Relaxed structures: Fm-3m ZrC(100) on Fm-3m HfC(100)

1 cell of ZrC(100) on 1 of HfC(100), with [01-1] along [011]; the film is strained by −1.6% and −1.6% in the plane and +0.8% along its normal. The learned potential PET-MAD placed the film on the substrate, for up to three pairs of terminations. DFT then relaxed up to 6 Å on each side of the interface, with the rest of the substrate held and the rest of the film rigid, and the same atoms of each slab alone.

The interface (10 C, 5 Hf and 5 Zr atoms), relaxed in r2SCAN+rVV10:
20
Lattice="3.2753 0 0 0 3.2753 0 0 0 34.56" pbc="T T F"
Hf 3.275 0 6.845
C 1.636 1.635 6.765
C 3.273 3.273 9.049
Hf 1.638 1.639 9.104
Hf 0 0 11.381
C 1.638 1.638 11.381
Hf 1.639 1.637 13.703
C 0.001 3.275 13.692
C 1.64 1.636 16.004
Hf 0.003 3.274 16.017
C 0.004 3.274 18.348
Zr 1.641 1.636 18.357
C 1.642 1.635 20.726
Zr 0.004 3.273 20.72
Zr 1.641 1.636 23.094
C 0.004 3.273 23.094
Zr 0.002 3.274 25.427
C 1.638 1.634 25.467
Zr 1.639 1.635 27.74
C 0.002 3.27 27.82

The strained slab of Fm-3m ZrC(100) alone (5 C and 5 Zr atoms), relaxed in r2SCAN+rVV10:
10
Lattice="3.2753 0 0 0 3.2753 0 0 0 23.04" pbc="T T F"
C 0.008 3.27 6.808
Zr 1.645 1.633 6.86
C 1.646 1.633 9.139
Zr 0.008 3.271 9.162
Zr 1.646 1.634 11.52
C 0.008 3.271 11.52
C 1.642 1.632 13.894
Zr 0.007 3.272 13.853
Zr 1.643 1.633 16.166
C 0.007 3.268 16.246
